Relaxed structures: Ca2Rh4NiB4

In Ca2Rh4NiB4, one Ca atom in 8 was replaced by Zr or Hf. All runs used one cell of 44 atoms, in which the atoms and the lattice relaxed.

Zr substituting for Ca in Ca2Rh4NiB4 (Fmmm), 1 in 8, relaxed in r2SCAN:
{"group": "Imm2", "cell": {"a": 9.235, "b": 10.928, "c": 11.222}, "sites": [["B", "4c", 0.1001, 0.5, 0.6476], ["B", "4c", 0.1511, 0, 0.6261], ["B", "4c", 0.1597, 0.5, 0.3679], ["B", "4c", 0.1603, 0, 0.3669], ["B", "8e", 0.1521, 0.2479, 0.8722], ["B", "8e", 0.1609, 0.2463, 0.1301], ["Ca", "2a", 0, 0, 0.1444], ["Ca", "2a", 0, 0, 0.864], ["Ca", "2b", 0, 0.5, 0.1473], ["Ca", "4d", 0, 0.2454, 0.635], ["Ca", "4d", 0, 0.2475, 0.3549], ["Ni", "2a", 0, 0, 0.4917], ["Ni", "2b", 0, 0.5, 0.484], ["Ni", "4d", 0, 0.2515, 0.0041], ["Rh", "8e", 0.2387, 0.3759, 0.7498], ["Rh", "8e", 0.2434, 0.3771, 0.9993], ["Rh", "8e", 0.2454, 0.125, 0.7483], ["Rh", "8e", 0.248, 0.3754, 0.4997], ["Zr", "2b", 0, 0.5, 0.8659]]}

Zr substituting for Ca in Ca2Rh4NiB4 (Fmmm), 1 in 8, relaxed in PBEsol:
{"group": "Imm2", "cell": {"a": 9.19, "b": 10.856, "c": 11.157}, "sites": [["B", "4c", 0.102, 0.5, 0.6465], ["B", "4c", 0.1485, 0, 0.6269], ["B", "4c", 0.1592, 0, 0.3664], ["B", "4c", 0.1599, 0.5, 0.3675], ["B", "8e", 0.1499, 0.2484, 0.8716], ["B", "8e", 0.1596, 0.2468, 0.1307], ["Ca", "2a", 0, 0, 0.1444], ["Ca", "2a", 0, 0, 0.8653], ["Ca", "2b", 0, 0.5, 0.1476], ["Ca", "4d", 0, 0.246, 0.634], ["Ca", "4d", 0, 0.2475, 0.3551], ["Ni", "2a", 0, 0, 0.4912], ["Ni", "2b", 0, 0.5, 0.4838], ["Ni", "4d", 0, 0.2521, 0.0046], ["Rh", "8e", 0.2385, 0.376, 0.7496], ["Rh", "8e", 0.2437, 0.3771, 0.9993], ["Rh", "8e", 0.2447, 0.1251, 0.7484], ["Rh", "8e", 0.2479, 0.3754, 0.5002], ["Zr", "2b", 0, 0.5, 0.8666]]}

Zr substituting for Ca in Ca2Rh4NiB4 (Fmmm), 1 in 8, relaxed in HSE06:
{"group": "Imm2", "cell": {"a": 9.206, "b": 10.929, "c": 11.177}, "sites": [["B", "4c", 0.1014, 0.5, 0.6457], ["B", "4c", 0.1538, 0, 0.6252], ["B", "4c", 0.1617, 0.5, 0.3683], ["B", "4c", 0.1633, 0, 0.368], ["B", "8e", 0.1539, 0.2478, 0.8733], ["B", "8e", 0.164, 0.2463, 0.1294], ["Ca", "2a", 0, 0, 0.1451], ["Ca", "2a", 0, 0, 0.8642], ["Ca", "2b", 0, 0.5, 0.1476], ["Ca", "4d", 0, 0.2452, 0.6352], ["Ca", "4d", 0, 0.2479, 0.3545], ["Ni", "2a", 0, 0, 0.4912], ["Ni", "2b", 0, 0.5, 0.4822], ["Ni", "4d", 0, 0.2503, 0.0048], ["Rh", "8e", 0.2381, 0.3759, 0.7502], ["Rh", "8e", 0.2431, 0.3771, 0.9994], ["Rh", "8e", 0.2451, 0.1251, 0.7485], ["Rh", "8e", 0.2476, 0.3754, 0.4999], ["Zr", "2b", 0, 0.5, 0.8637]]}

Hf substituting for Ca in Ca2Rh4NiB4 (Fmmm), 1 in 8, relaxed in r2SCAN:
{"group": "Imm2", "cell": {"a": 9.227, "b": 10.925, "c": 11.218}, "sites": [["B", "4c", 0.1002, 0.5, 0.6474], ["B", "4c", 0.1513, 0, 0.6258], ["B", "4c", 0.16, 0.5, 0.3679], ["B", "4c", 0.1602, 0, 0.3668], ["B", "8e", 0.1509, 0.2476, 0.8721], ["B", "8e", 0.1613, 0.2462, 0.1303], ["Ca", "2a", 0, 0, 0.1448], ["Ca", "2a", 0, 0, 0.8643], ["Ca", "2b", 0, 0.5, 0.1478], ["Ca", "4d", 0, 0.245, 0.6342], ["Ca", "4d", 0, 0.2471, 0.3545], ["Hf", "2b", 0, 0.5, 0.866], ["Ni", "2a", 0, 0, 0.4914], ["Ni", "2b", 0, 0.5, 0.4837], ["Ni", "4d", 0, 0.2513, 0.0048], ["Rh", "8e", 0.2374, 0.3761, 0.75], ["Rh", "8e", 0.2419, 0.3774, 0.9989], ["Rh", "8e", 0.2452, 0.125, 0.7484], ["Rh", "8e", 0.2479, 0.3753, 0.4999]]}

Hf substituting for Ca in Ca2Rh4NiB4 (Fmmm), 1 in 8, relaxed in PBEsol:
{"group": "Imm2", "cell": {"a": 9.183, "b": 10.854, "c": 11.155}, "sites": [["B", "4c", 0.1019, 0.5, 0.6464], ["B", "4c", 0.1488, 0, 0.6265], ["B", "4c", 0.1593, 0, 0.3663], ["B", "4c", 0.1603, 0.5, 0.3676], ["B", "8e", 0.1486, 0.2481, 0.8715], ["B", "8e", 0.1602, 0.2467, 0.131], ["Ca", "2a", 0, 0, 0.1447], ["Ca", "2a", 0, 0, 0.8656], ["Ca", "2b", 0, 0.5, 0.1482], ["Ca", "4d", 0, 0.2455, 0.6332], ["Ca", "4d", 0, 0.2472, 0.3547], ["Hf", "2b", 0, 0.5, 0.8667], ["Ni", "2a", 0, 0, 0.491], ["Ni", "2b", 0, 0.5, 0.4836], ["Ni", "4d", 0, 0.2518, 0.0055], ["Rh", "8e", 0.2373, 0.3761, 0.7498], ["Rh", "8e", 0.2424, 0.3773, 0.9989], ["Rh", "8e", 0.2444, 0.1251, 0.7485], ["Rh", "8e", 0.2479, 0.3753, 0.5003]]}

Hf substituting for Ca in Ca2Rh4NiB4 (Fmmm), 1 in 8, relaxed in HSE06:
{"group": "Imm2", "cell": {"a": 9.205, "b": 10.925, "c": 11.17}, "sites": [["B", "4c", 0.1029, 0.5, 0.6439], ["B", "4c", 0.1539, 0, 0.6248], ["B", "4c", 0.1629, 0.5, 0.3685], ["B", "4c", 0.1634, 0, 0.3679], ["B", "8e", 0.1524, 0.2476, 0.8732], ["B", "8e", 0.1639, 0.2462, 0.1298], ["Ca", "2a", 0, 0, 0.1457], ["Ca", "2a", 0, 0, 0.8647], ["Ca", "2b", 0, 0.5, 0.149], ["Ca", "4d", 0, 0.2446, 0.6345], ["Ca", "4d", 0, 0.247, 0.354], ["Hf", "2b", 0, 0.5, 0.865], ["Ni", "2a", 0, 0, 0.4909], ["Ni", "2b", 0, 0.5, 0.4811], ["Ni", "4d", 0, 0.25, 0.0056], ["Rh", "8e", 0.2367, 0.3761, 0.7502], ["Rh", "8e", 0.2416, 0.3773, 0.9991], ["Rh", "8e", 0.2447, 0.1252, 0.7487], ["Rh", "8e", 0.2471, 0.3752, 0.5003]]}
